Relaxed structures from a DFT study of these cases:
- a 2-atom Rh cluster on Ta(110)
- a single Rh adatom on Ta(110)
- a 3-atom Rh cluster on Ta(110)
- a 4-atom Rh cluster on Ta(110)
- a 5-atom Rh cluster on Ta(110)
- a 6-atom Rh cluster on Ta(110)

They can include metastable forms and reference structures, such as a clean host or a free molecule. Learned potentials proposed many of the starting structures, and made any amorphous part.

A slab (Rh5Ta96), relaxed in r2SCAN+rVV10 with the first 48 atoms held:
101
Lattice="11.4114 -8.0691 0 7.6076 10.7588 0 0 0 25.5" pbc="T T F"
Ta 7.608 -5.379 2
Ta 10.46 -5.379 2
Ta 3.804 -2.69 2
Ta 6.657 -2.69 2
Ta 9.51 -2.69 2
Ta 12.362 -2.69 2
Ta 0 0 2
Ta 2.853 0 2
Ta 5.706 0 2
Ta 8.559 0 2
Ta 11.411 0 2
Ta 14.264 0 2
Ta 1.902 2.69 2
Ta 4.755 2.69 2
Ta 7.608 2.69 2
Ta 10.46 2.69 2
Ta 13.313 2.69 2
Ta 16.166 2.69 2
Ta 3.804 5.379 2
Ta 6.657 5.379 2
Ta 9.51 5.379 2
Ta 12.362 5.379 2
Ta 5.706 8.069 2
Ta 8.559 8.069 2
Ta 9.51 -6.724 4.329
Ta 5.706 -4.035 4.329
Ta 8.559 -4.035 4.329
Ta 11.411 -4.035 4.329
Ta 1.902 -1.345 4.329
Ta 4.755 -1.345 4.329
Ta 7.608 -1.345 4.329
Ta 10.46 -1.345 4.329
Ta 13.313 -1.345 4.329
Ta 0.951 1.345 4.329
Ta 3.804 1.345 4.329
Ta 6.657 1.345 4.329
Ta 9.51 1.345 4.329
Ta 12.362 1.345 4.329
Ta 15.215 1.345 4.329
Ta 2.853 4.035 4.329
Ta 5.706 4.035 4.329
Ta 8.559 4.035 4.329
Ta 11.411 4.035 4.329
Ta 14.264 4.035 4.329
Ta 4.755 6.724 4.329
Ta 7.608 6.724 4.329
Ta 10.46 6.724 4.329
Ta 6.657 9.414 4.329
Ta 11.395 -8.058 6.632
Ta 7.608 -5.38 6.622
Ta 10.456 -5.367 6.636
Ta 13.296 -5.392 6.632
Ta 3.82 -2.701 6.633
Ta 6.67 -2.689 6.636
Ta 2.829 -0.033 6.601
Ta 5.699 -0.021 6.631
Ta 17.123 0.02 6.632
Ta 4.743 2.673 6.615
Ta 16.153 2.69 6.636
Ta 6.669 5.396 6.615
Ta 9.528 5.393 6.631
Ta 12.367 5.367 6.636
Ta 8.581 8.103 6.601
Ta 9.518 -2.678 6.656
Ta 12.378 -2.685 6.678
Ta 8.558 0.017 6.678
Ta 11.412 0 6.673
Ta 14.265 -0.017 6.678
Ta 7.599 2.696 6.652
Ta 10.445 2.685 6.678
Ta 13.305 2.678 6.656
Ta 3.813 5.373 6.653
Ta 3.715 1.22 8.831
Ta 7.696 6.85 8.831
Ta 9.507 -6.723 8.875
Ta 12.298 -6.706 8.898
Ta 8.539 -4.062 8.872
Ta 14.182 -4.089 8.938
Ta 5.707 -4.036 8.875
Ta 11.356 -3.995 8.904
Ta 4.793 -1.4 8.9
Ta 7.663 -1.386 8.905
Ta 1.901 -1.344 8.88
Ta 10.475 -1.325 8.918
Ta 16.19 -1.249 8.939
Ta 6.633 1.247 8.937
Ta 12.349 1.325 8.918
Ta 15.16 1.385 8.904
Ta 18.03 1.4 8.898
Ta 11.469 3.996 8.905
Ta 8.643 4.09 8.936
Ta 14.284 4.062 8.872
Ta 10.525 6.707 8.9
Ta 13.331 -1.357 9.019
Ta 9.494 1.357 9.02
Ta 5.707 4.033 8.988
Rh 4.638 2.514 10.685
Rh 7.403 2.835 10.709
Rh 4.016 5.229 10.712
Rh 6.781 5.55 10.685
Rh 5.71 4.032 12.409

A slab (Rh5Ta96), relaxed in RPBE with the first 48 atoms held:
101
Lattice="11.5673 -8.1793 0 7.7115 10.9058 0 0 0 25.8483" pbc="T T F"
Ta 7.712 -5.453 2.027
Ta 10.603 -5.452 2.027
Ta 3.856 -2.727 2.027
Ta 6.748 -2.727 2.027
Ta 9.64 -2.727 2.027
Ta 12.531 -2.727 2.027
Ta 0 0 2.027
Ta 2.892 0 2.027
Ta 5.784 0 2.027
Ta 8.676 0 2.027
Ta 11.567 0 2.027
Ta 14.459 0 2.027
Ta 1.928 2.727 2.027
Ta 4.82 2.727 2.027
Ta 7.712 2.727 2.027
Ta 10.603 2.727 2.027
Ta 13.495 2.727 2.027
Ta 16.387 2.727 2.027
Ta 3.856 5.452 2.027
Ta 6.748 5.452 2.027
Ta 9.64 5.452 2.027
Ta 12.531 5.452 2.027
Ta 5.784 8.179 2.027
Ta 8.676 8.179 2.027
Ta 9.64 -6.816 4.388
Ta 5.784 -4.09 4.388
Ta 8.676 -4.09 4.388
Ta 11.567 -4.09 4.388
Ta 1.928 -1.363 4.388
Ta 4.82 -1.363 4.388
Ta 7.712 -1.363 4.388
Ta 10.603 -1.363 4.388
Ta 13.495 -1.363 4.388
Ta 0.964 1.363 4.388
Ta 3.856 1.363 4.388
Ta 6.748 1.363 4.388
Ta 9.64 1.363 4.388
Ta 12.531 1.363 4.388
Ta 15.423 1.363 4.388
Ta 2.892 4.09 4.388
Ta 5.784 4.09 4.388
Ta 8.676 4.09 4.388
Ta 11.567 4.09 4.388
Ta 14.459 4.09 4.388
Ta 4.82 6.816 4.388
Ta 7.712 6.816 4.388
Ta 10.603 6.816 4.388
Ta 6.748 9.542 4.388
Ta 7.718 -5.421 6.735
Ta 12.514 -2.753 6.702
Ta 6.748 -2.697 6.725
Ta 9.634 -2.733 6.739
Ta 15.422 -2.723 6.744
Ta 2.89 0.001 6.708
Ta 5.794 0.028 6.715
Ta 8.676 0 6.74
Ta 11.558 -0.029 6.715
Ta 14.462 -0.001 6.708
Ta 1.93 2.723 6.744
Ta 7.717 2.733 6.739
Ta 10.603 2.697 6.726
Ta 13.5 2.726 6.72
Ta 4.838 2.752 6.702
Ta 16.393 2.755 6.746
Ta 9.633 5.421 6.736
Ta 12.531 5.453 6.722
Ta 8.669 8.151 6.746
Ta 11.563 8.18 6.72
Ta 10.607 -5.462 6.751
Ta 17.344 0.009 6.763
Ta 6.744 5.462 6.751
Ta 7.719 10.897 6.764
Ta 9.656 -6.82 9.031
Ta 8.692 -4.113 9.019
Ta 11.56 -4.077 8.988
Ta 7.723 -1.395 9.004
Ta 13.483 -1.413 8.997
Ta 4.821 -1.308 9.049
Ta 10.584 -1.341 8.99
Ta 6.768 1.34 8.99
Ta 12.53 1.309 9.049
Ta 3.869 1.414 8.996
Ta 9.628 1.394 9.004
Ta 15.438 1.372 9.047
Ta 2.892 4.09 9.018
Ta 5.79 4.076 8.987
Ta 8.658 4.113 9.019
Ta 7.693 6.819 9.03
Ta 6.746 9.542 9.03
Ta 9.622 9.535 9.047
Ta 5.794 -4.044 9.055
Ta 16.367 -1.361 9.086
Ta 0.982 1.362 9.088
Ta 11.555 4.045 9.055
Ta 14.476 4.122 9.052
Ta 10.586 6.785 9.052
Rh 3.837 -2.705 10.882
Rh 14.479 -0.086 10.856
Rh 2.861 0.096 10.855
Rh 13.502 2.717 10.882
Rh 12.525 5.458 10.886

A slab (Rh5Ta96), relaxed in PBEsol with the first 48 atoms held:
101
Lattice="11.3674 -8.038 0 7.5783 10.7173 0 0 0 25.4016" pbc="T T F"
Ta 7.579 -5.358 1.992
Ta 10.42 -5.358 1.992
Ta 3.789 -2.68 1.992
Ta 6.631 -2.68 1.992
Ta 9.473 -2.68 1.992
Ta 12.314 -2.68 1.992
Ta 0 0 1.992
Ta 2.842 0 1.992
Ta 5.684 0 1.992
Ta 8.526 0 1.992
Ta 11.367 0 1.992
Ta 14.209 0 1.992
Ta 1.895 2.68 1.992
Ta 4.737 2.68 1.992
Ta 7.579 2.68 1.992
Ta 10.42 2.68 1.992
Ta 13.262 2.68 1.992
Ta 16.104 2.68 1.992
Ta 3.789 5.358 1.992
Ta 6.631 5.358 1.992
Ta 9.473 5.358 1.992
Ta 12.314 5.358 1.992
Ta 5.684 8.038 1.992
Ta 8.526 8.038 1.992
Ta 9.473 -6.698 4.312
Ta 5.684 -4.019 4.312
Ta 8.526 -4.019 4.312
Ta 11.367 -4.019 4.312
Ta 1.895 -1.34 4.312
Ta 4.737 -1.34 4.312
Ta 7.579 -1.34 4.312
Ta 10.42 -1.34 4.312
Ta 13.262 -1.34 4.312
Ta 0.947 1.34 4.312
Ta 3.789 1.34 4.312
Ta 6.631 1.34 4.312
Ta 9.473 1.34 4.312
Ta 12.314 1.34 4.312
Ta 15.156 1.34 4.312
Ta 2.842 4.019 4.312
Ta 5.684 4.019 4.312
Ta 8.526 4.019 4.312
Ta 11.367 4.019 4.312
Ta 14.209 4.019 4.312
Ta 4.737 6.698 4.312
Ta 7.579 6.698 4.312
Ta 10.42 6.698 4.312
Ta 6.631 9.378 4.312
Ta 10.423 -5.368 6.63
Ta 7.587 -5.331 6.618
Ta 6.633 -2.655 6.609
Ta 9.469 -2.685 6.616
Ta 12.3 -2.703 6.588
Ta 15.157 -2.673 6.621
Ta 2.836 0 6.593
Ta 5.693 0.023 6.598
Ta 8.525 0.001 6.617
Ta 11.357 -0.023 6.598
Ta 14.214 0.001 6.593
Ta 17.046 0.009 6.641
Ta 1.892 2.674 6.622
Ta 4.75 2.703 6.588
Ta 7.58 2.687 6.616
Ta 10.417 2.656 6.61
Ta 13.266 2.68 6.603
Ta 16.111 2.706 6.627
Ta 9.463 5.332 6.618
Ta 6.626 5.37 6.63
Ta 12.314 5.359 6.605
Ta 8.517 8.012 6.628
Ta 11.362 8.038 6.603
Ta 7.582 10.71 6.642
Ta 11.362 -4.02 8.836
Ta 7.595 -1.361 8.849
Ta 13.249 -1.385 8.849
Ta 10.402 -1.324 8.834
Ta 6.644 1.328 8.834
Ta 3.799 1.387 8.849
Ta 5.685 4.022 8.836
Ta 9.492 -6.7 8.876
Ta 5.696 -3.972 8.905
Ta 8.546 -4.037 8.863
Ta 14.208 -4.018 8.855
Ta 4.744 -1.287 8.897
Ta 16.073 -1.322 8.932
Ta 0.972 1.324 8.933
Ta 12.303 1.289 8.897
Ta 17.995 1.342 8.873
Ta 9.452 1.366 8.85
Ta 15.168 1.364 8.899
Ta 8.501 4.042 8.863
Ta 11.35 3.976 8.904
Ta 14.224 4.062 8.902
Ta 7.553 6.704 8.876
Ta 10.399 6.66 8.901
Ta 9.455 9.357 8.9
Rh 2.894 0.016 10.673
Rh 14.142 -0.006 10.672
Rh 13.238 2.697 10.699
Rh 12.305 5.363 10.706
Rh 11.373 8.028 10.7

A slab (Rh5Ta96), relaxed in RPBE with the first 48 atoms held:
101
Lattice="11.5673 -8.1793 0 7.7115 10.9058 0 0 0 25.8483" pbc="T T F"
Ta 7.712 -5.453 2.027
Ta 10.603 -5.452 2.027
Ta 3.856 -2.727 2.027
Ta 6.748 -2.727 2.027
Ta 9.64 -2.727 2.027
Ta 12.531 -2.727 2.027
Ta 0 0 2.027
Ta 2.892 0 2.027
Ta 5.784 0 2.027
Ta 8.676 0 2.027
Ta 11.567 0 2.027
Ta 14.459 0 2.027
Ta 1.928 2.727 2.027
Ta 4.82 2.727 2.027
Ta 7.712 2.727 2.027
Ta 10.603 2.727 2.027
Ta 13.495 2.727 2.027
Ta 16.387 2.727 2.027
Ta 3.856 5.452 2.027
Ta 6.748 5.452 2.027
Ta 9.64 5.452 2.027
Ta 12.531 5.452 2.027
Ta 5.784 8.179 2.027
Ta 8.676 8.179 2.027
Ta 9.64 -6.816 4.388
Ta 5.784 -4.09 4.388
Ta 8.676 -4.09 4.388
Ta 11.567 -4.09 4.388
Ta 1.928 -1.363 4.388
Ta 4.82 -1.363 4.388
Ta 7.712 -1.363 4.388
Ta 10.603 -1.363 4.388
Ta 13.495 -1.363 4.388
Ta 0.964 1.363 4.388
Ta 3.856 1.363 4.388
Ta 6.748 1.363 4.388
Ta 9.64 1.363 4.388
Ta 12.531 1.363 4.388
Ta 15.423 1.363 4.388
Ta 2.892 4.09 4.388
Ta 5.784 4.09 4.388
Ta 8.676 4.09 4.388
Ta 11.567 4.09 4.388
Ta 14.459 4.09 4.388
Ta 4.82 6.816 4.388
Ta 7.712 6.816 4.388
Ta 10.603 6.816 4.388
Ta 6.748 9.542 4.388
Ta 11.551 -8.168 6.722
Ta 7.711 -5.453 6.714
Ta 13.48 -5.466 6.722
Ta 10.6 -5.44 6.727
Ta 3.873 -2.738 6.722
Ta 6.761 -2.726 6.727
Ta 9.648 -2.714 6.747
Ta 2.869 -0.033 6.691
Ta 5.776 -0.018 6.722
Ta 17.359 0.018 6.723
Ta 4.808 2.71 6.709
Ta 7.7 2.734 6.746
Ta 13.486 2.714 6.747
Ta 16.374 2.726 6.727
Ta 3.867 5.445 6.746
Ta 12.535 5.44 6.727
Ta 6.759 5.469 6.709
Ta 9.655 5.466 6.723
Ta 8.698 8.212 6.692
Ta 12.55 -2.723 6.769
Ta 8.673 0.018 6.769
Ta 11.567 0 6.76
Ta 14.462 -0.018 6.769
Ta 10.585 2.723 6.769
Ta 9.634 -6.813 8.984
Ta 12.469 -6.798 9.002
Ta 5.789 -4.093 8.984
Ta 8.658 -4.115 8.982
Ta 11.52 -4.051 9.011
Ta 1.928 -1.363 8.984
Ta 4.857 -1.416 9.002
Ta 7.764 -1.394 9.011
Ta 10.622 -1.338 9.021
Ta 3.772 1.244 8.957
Ta 12.513 1.338 9.021
Ta 15.371 1.395 9.011
Ta 18.278 1.416 9.002
Ta 11.614 4.051 9.011
Ta 14.477 4.115 8.982
Ta 10.666 6.799 9.002
Ta 7.796 6.935 8.958
Ta 14.386 -4.146 9.061
Ta 13.522 -1.382 9.125
Ta 16.416 -1.275 9.062
Ta 6.72 1.276 9.062
Ta 9.613 1.382 9.125
Ta 5.784 4.09 9.13
Ta 8.748 4.146 9.062
Rh 4.7 2.555 10.853
Rh 7.506 2.872 10.876
Rh 4.06 5.308 10.875
Rh 6.867 5.624 10.854
Rh 5.782 4.091 12.629

A slab (Rh5Ta96), relaxed in PBEsol with the first 48 atoms held:
101
Lattice="11.3674 -8.038 0 7.5783 10.7173 0 0 0 25.4016" pbc="T T F"
Ta 7.579 -5.358 1.992
Ta 10.42 -5.358 1.992
Ta 3.789 -2.68 1.992
Ta 6.631 -2.68 1.992
Ta 9.473 -2.68 1.992
Ta 12.314 -2.68 1.992
Ta 0 0 1.992
Ta 2.842 0 1.992
Ta 5.684 0 1.992
Ta 8.526 0 1.992
Ta 11.367 0 1.992
Ta 14.209 0 1.992
Ta 1.895 2.68 1.992
Ta 4.737 2.68 1.992
Ta 7.579 2.68 1.992
Ta 10.42 2.68 1.992
Ta 13.262 2.68 1.992
Ta 16.104 2.68 1.992
Ta 3.789 5.358 1.992
Ta 6.631 5.358 1.992
Ta 9.473 5.358 1.992
Ta 12.314 5.358 1.992
Ta 5.684 8.038 1.992
Ta 8.526 8.038 1.992
Ta 9.473 -6.698 4.312
Ta 5.684 -4.019 4.312
Ta 8.526 -4.019 4.312
Ta 11.367 -4.019 4.312
Ta 1.895 -1.34 4.312
Ta 4.737 -1.34 4.312
Ta 7.579 -1.34 4.312
Ta 10.42 -1.34 4.312
Ta 13.262 -1.34 4.312
Ta 0.947 1.34 4.312
Ta 3.789 1.34 4.312
Ta 6.631 1.34 4.312
Ta 9.473 1.34 4.312
Ta 12.314 1.34 4.312
Ta 15.156 1.34 4.312
Ta 2.842 4.019 4.312
Ta 5.684 4.019 4.312
Ta 8.526 4.019 4.312
Ta 11.367 4.019 4.312
Ta 14.209 4.019 4.312
Ta 4.737 6.698 4.312
Ta 7.579 6.698 4.312
Ta 10.42 6.698 4.312
Ta 6.631 9.378 4.312
Ta 11.352 -8.027 6.605
Ta 7.578 -5.359 6.597
Ta 13.245 -5.369 6.606
Ta 10.416 -5.346 6.607
Ta 3.805 -2.69 6.605
Ta 6.644 -2.679 6.607
Ta 9.481 -2.668 6.627
Ta 2.82 -0.031 6.578
Ta 5.68 -0.019 6.606
Ta 11.367 0 6.646
Ta 17.055 0.019 6.606
Ta 4.724 2.662 6.588
Ta 7.571 2.685 6.63
Ta 13.254 2.668 6.627
Ta 16.091 2.679 6.607
Ta 12.319 5.346 6.607
Ta 3.797 5.353 6.63
Ta 6.644 5.377 6.588
Ta 9.49 5.369 6.606
Ta 8.547 8.069 6.578
Ta 12.329 -2.673 6.651
Ta 8.527 0.016 6.652
Ta 14.208 -0.016 6.652
Ta 10.405 2.673 6.652
Ta 9.47 -6.696 8.832
Ta 5.687 -4.021 8.832
Ta 8.508 -4.044 8.833
Ta 1.895 -1.34 8.842
Ta 3.704 1.22 8.799
Ta 14.227 4.044 8.833
Ta 7.663 6.818 8.799
Ta 12.256 -6.682 8.853
Ta 14.127 -4.074 8.907
Ta 11.316 -3.982 8.861
Ta 4.771 -1.389 8.853
Ta 7.631 -1.376 8.861
Ta 10.434 -1.32 8.872
Ta 16.128 -1.244 8.907
Ta 6.607 1.245 8.908
Ta 12.301 1.32 8.872
Ta 15.104 1.376 8.861
Ta 17.964 1.389 8.853
Ta 5.684 4.019 8.946
Ta 11.419 3.982 8.861
Ta 8.607 4.074 8.907
Ta 10.479 6.682 8.853
Ta 13.287 -1.358 8.981
Ta 9.447 1.358 8.981
Rh 4.624 2.521 10.657
Rh 7.35 2.841 10.69
Rh 4.016 5.198 10.689
Rh 6.742 5.518 10.657
Rh 5.683 4.02 12.389

A slab (Rh6Ta96), relaxed in r2SCAN+rVV10 with the first 48 atoms held:
102
Lattice="11.4114 -8.0691 0 7.6076 10.7588 0 0 0 25.5" pbc="T T F"
Ta 7.608 -5.379 2
Ta 10.46 -5.379 2
Ta 3.804 -2.69 2
Ta 6.657 -2.69 2
Ta 9.51 -2.69 2
Ta 12.362 -2.69 2
Ta 0 0 2
Ta 2.853 0 2
Ta 5.706 0 2
Ta 8.559 0 2
Ta 11.411 0 2
Ta 14.264 0 2
Ta 1.902 2.69 2
Ta 4.755 2.69 2
Ta 7.608 2.69 2
Ta 10.46 2.69 2
Ta 13.313 2.69 2
Ta 16.166 2.69 2
Ta 3.804 5.379 2
Ta 6.657 5.379 2
Ta 9.51 5.379 2
Ta 12.362 5.379 2
Ta 5.706 8.069 2
Ta 8.559 8.069 2
Ta 9.51 -6.724 4.329
Ta 5.706 -4.035 4.329
Ta 8.559 -4.035 4.329
Ta 11.411 -4.035 4.329
Ta 1.902 -1.345 4.329
Ta 4.755 -1.345 4.329
Ta 7.608 -1.345 4.329
Ta 10.46 -1.345 4.329
Ta 13.313 -1.345 4.329
Ta 0.951 1.345 4.329
Ta 3.804 1.345 4.329
Ta 6.657 1.345 4.329
Ta 9.51 1.345 4.329
Ta 12.362 1.345 4.329
Ta 15.215 1.345 4.329
Ta 2.853 4.035 4.329
Ta 5.706 4.035 4.329
Ta 8.559 4.035 4.329
Ta 11.411 4.035 4.329
Ta 14.264 4.035 4.329
Ta 4.755 6.724 4.329
Ta 7.608 6.724 4.329
Ta 10.46 6.724 4.329
Ta 6.657 9.414 4.329
Ta 3.803 -2.69 6.628
Ta 6.659 -2.69 6.628
Ta 9.512 -2.695 6.62
Ta 12.364 -2.687 6.612
Ta 5.735 0.019 6.64
Ta 8.585 0.015 6.633
Ta 11.432 0.026 6.63
Ta 14.284 0.025 6.621
Ta 3.784 5.354 6.62
Ta 6.637 5.354 6.63
Ta 9.484 5.365 6.633
Ta 12.334 5.36 6.64
Ta 5.705 8.066 6.612
Ta 8.557 8.073 6.621
Ta 10.43 -5.398 6.652
Ta 13.306 -5.375 6.674
Ta 0.032 0.018 6.652
Ta 2.887 0.02 6.65
Ta 4.75 2.687 6.661
Ta 7.606 2.687 6.654
Ta 10.462 2.693 6.654
Ta 13.319 2.693 6.66
Ta 16.174 2.685 6.675
Ta 15.182 5.359 6.651
Ta 8.541 -4.06 8.926
Ta 11.412 -4.061 8.914
Ta 1.921 -1.319 8.927
Ta 4.785 -1.318 8.933
Ta 7.647 -1.314 8.935
Ta 10.508 -1.331 8.925
Ta 13.329 -1.291 8.889
Ta 0.965 1.345 8.939
Ta 9.462 1.342 8.897
Ta 3.794 1.36 8.933
Ta 6.622 1.352 8.917
Ta 12.322 1.373 8.905
Ta 18.069 1.37 8.914
Ta 5.748 4.006 8.904
Ta 8.607 4.038 8.897
Ta 11.447 4.027 8.916
Ta 14.274 4.018 8.934
Ta 17.104 4.033 8.938
Ta 4.74 6.669 8.889
Ta 7.562 6.71 8.925
Ta 10.423 6.693 8.936
Ta 13.286 6.696 8.933
Ta 14.266 -4.009 8.977
Ta 15.215 1.319 8.976
Rh 3.795 -2.683 10.734
Rh 6.674 -2.699 10.733
Rh 9.532 -2.701 10.73
Rh 12.442 -2.693 10.7
Rh 17.042 0 10.7
Rh 8.543 8.079 10.73

A slab (Rh6Ta96), relaxed in r2SCAN+rVV10 with the first 48 atoms held:
102
Lattice="11.4114 -8.0691 0 7.6076 10.7588 0 0 0 25.5" pbc="T T F"
Ta 7.608 -5.379 2
Ta 10.46 -5.379 2
Ta 3.804 -2.69 2
Ta 6.657 -2.69 2
Ta 9.51 -2.69 2
Ta 12.362 -2.69 2
Ta 0 0 2
Ta 2.853 0 2
Ta 5.706 0 2
Ta 8.559 0 2
Ta 11.411 0 2
Ta 14.264 0 2
Ta 1.902 2.69 2
Ta 4.755 2.69 2
Ta 7.608 2.69 2
Ta 10.46 2.69 2
Ta 13.313 2.69 2
Ta 16.166 2.69 2
Ta 3.804 5.379 2
Ta 6.657 5.379 2
Ta 9.51 5.379 2
Ta 12.362 5.379 2
Ta 5.706 8.069 2
Ta 8.559 8.069 2
Ta 9.51 -6.724 4.329
Ta 5.706 -4.035 4.329
Ta 8.559 -4.035 4.329
Ta 11.411 -4.035 4.329
Ta 1.902 -1.345 4.329
Ta 4.755 -1.345 4.329
Ta 7.608 -1.345 4.329
Ta 10.46 -1.345 4.329
Ta 13.313 -1.345 4.329
Ta 0.951 1.345 4.329
Ta 3.804 1.345 4.329
Ta 6.657 1.345 4.329
Ta 9.51 1.345 4.329
Ta 12.362 1.345 4.329
Ta 15.215 1.345 4.329
Ta 2.853 4.035 4.329
Ta 5.706 4.035 4.329
Ta 8.559 4.035 4.329
Ta 11.411 4.035 4.329
Ta 14.264 4.035 4.329
Ta 4.755 6.724 4.329
Ta 7.608 6.724 4.329
Ta 10.46 6.724 4.329
Ta 6.657 9.414 4.329
Ta 7.606 -5.357 6.644
Ta 13.301 -5.377 6.626
Ta 3.82 -2.665 6.606
Ta 6.673 -2.673 6.629
Ta 9.513 -2.702 6.637
Ta 12.365 -2.689 6.624
Ta 15.213 -2.674 6.641
Ta 2.857 0.022 6.636
Ta 5.726 0.032 6.597
Ta 8.567 -0.014 6.627
Ta 11.405 -0.019 6.612
Ta 4.739 2.703 6.632
Ta 7.584 2.658 6.601
Ta 13.307 2.7 6.643
Ta 6.639 5.374 6.635
Ta 9.5 5.352 6.619
Ta 10.455 -5.394 6.652
Ta 14.273 0.015 6.67
Ta 10.45 2.668 6.653
Ta 16.164 2.692 6.68
Ta 12.35 5.393 6.667
Ta 5.716 8.076 6.686
Ta 8.567 8.061 6.66
Ta 7.61 10.742 6.682
Ta 4.837 -1.218 8.838
Ta 8.455 3.914 8.838
Ta 12.325 -6.678 8.897
Ta 8.604 -4.068 8.913
Ta 11.425 -4.006 8.867
Ta 14.256 -4.04 8.872
Ta 7.661 -1.366 8.896
Ta 13.327 -1.389 8.889
Ta 10.463 -1.343 8.874
Ta 16.13 -1.296 8.921
Ta 1.922 -1.25 8.948
Ta 6.653 1.343 8.882
Ta 9.496 1.29 8.909
Ta 12.356 1.272 8.896
Ta 3.775 1.4 8.902
Ta 17.14 4.001 8.926
Ta 5.629 4.056 8.893
Ta 5.772 -3.974 8.961
Ta 15.194 1.39 8.999
Ta 11.395 3.958 9.009
Ta 14.311 4.069 8.95
Ta 7.541 6.677 8.951
Ta 10.476 6.749 8.959
Ta 6.672 9.386 9.026
Rh 3.971 -2.574 10.69
Rh 13.196 2.76 10.703
Rh 9.512 5.189 10.656
Rh 8.79 7.91 10.729
Rh 12.25 5.505 10.818
Rh 10.464 6.723 12.429

A slab (Rh6Ta96), relaxed in RPBE with the first 48 atoms held:
102
Lattice="11.5673 -8.1793 0 7.7115 10.9058 0 0 0 25.8483" pbc="T T F"
Ta 7.712 -5.453 2.027
Ta 10.603 -5.452 2.027
Ta 3.856 -2.727 2.027
Ta 6.748 -2.727 2.027
Ta 9.64 -2.727 2.027
Ta 12.531 -2.727 2.027
Ta 0 0 2.027
Ta 2.892 0 2.027
Ta 5.784 0 2.027
Ta 8.676 0 2.027
Ta 11.567 0 2.027
Ta 14.459 0 2.027
Ta 1.928 2.727 2.027
Ta 4.82 2.727 2.027
Ta 7.712 2.727 2.027
Ta 10.603 2.727 2.027
Ta 13.495 2.727 2.027
Ta 16.387 2.727 2.027
Ta 3.856 5.452 2.027
Ta 6.748 5.452 2.027
Ta 9.64 5.452 2.027
Ta 12.531 5.452 2.027
Ta 5.784 8.179 2.027
Ta 8.676 8.179 2.027
Ta 9.64 -6.816 4.388
Ta 5.784 -4.09 4.388
Ta 8.676 -4.09 4.388
Ta 11.567 -4.09 4.388
Ta 1.928 -1.363 4.388
Ta 4.82 -1.363 4.388
Ta 7.712 -1.363 4.388
Ta 10.603 -1.363 4.388
Ta 13.495 -1.363 4.388
Ta 0.964 1.363 4.388
Ta 3.856 1.363 4.388
Ta 6.748 1.363 4.388
Ta 9.64 1.363 4.388
Ta 12.531 1.363 4.388
Ta 15.423 1.363 4.388
Ta 2.892 4.09 4.388
Ta 5.784 4.09 4.388
Ta 8.676 4.09 4.388
Ta 11.567 4.09 4.388
Ta 14.459 4.09 4.388
Ta 4.82 6.816 4.388
Ta 7.712 6.816 4.388
Ta 10.603 6.816 4.388
Ta 6.748 9.542 4.388
Ta 10.575 -5.469 6.741
Ta 15.401 -2.75 6.711
Ta 3.853 -2.726 6.722
Ta 6.75 -2.727 6.722
Ta 9.641 -2.732 6.716
Ta 12.53 -2.723 6.707
Ta 0.028 0.016 6.741
Ta 2.922 0.018 6.739
Ta 5.809 0.016 6.73
Ta 8.7 0.012 6.722
Ta 11.589 0.023 6.721
Ta 14.481 0.024 6.711
Ta 7.71 2.724 6.744
Ta 10.605 2.729 6.744
Ta 6.726 5.43 6.721
Ta 9.615 5.44 6.722
Ta 12.505 5.437 6.73
Ta 15.393 5.435 6.739
Ta 5.785 8.176 6.707
Ta 8.673 8.184 6.716
Ta 13.487 -5.446 6.764
Ta 4.814 2.724 6.751
Ta 13.501 2.729 6.751
Ta 16.395 2.72 6.764
Ta 11.561 -4.11 9.04
Ta 10.647 -1.352 9.05
Ta 1.95 -1.342 9.05
Ta 13.509 -1.315 9.007
Ta 0.974 1.363 9.034
Ta 3.844 1.376 9.028
Ta 6.715 1.365 9.016
Ta 9.597 1.356 8.998
Ta 12.498 1.388 9.005
Ta 18.321 1.383 9.04
Ta 5.816 4.065 9.005
Ta 8.717 4.097 8.998
Ta 11.599 4.088 9.016
Ta 14.471 4.076 9.028
Ta 17.341 4.09 9.034
Ta 4.805 6.768 9.007
Ta 8.653 -4.111 9.051
Ta 14.453 -4.063 9.086
Ta 4.849 -1.341 9.057
Ta 7.749 -1.336 9.058
Ta 15.43 1.336 9.086
Ta 7.668 6.805 9.05
Ta 10.565 6.789 9.059
Ta 13.465 6.793 9.057
Rh 6.762 -2.734 10.892
Rh 9.66 -2.737 10.889
Rh 12.628 -2.735 10.856
Rh 17.257 0.007 10.856
Rh 8.658 8.189 10.889
Rh 11.557 8.185 10.892
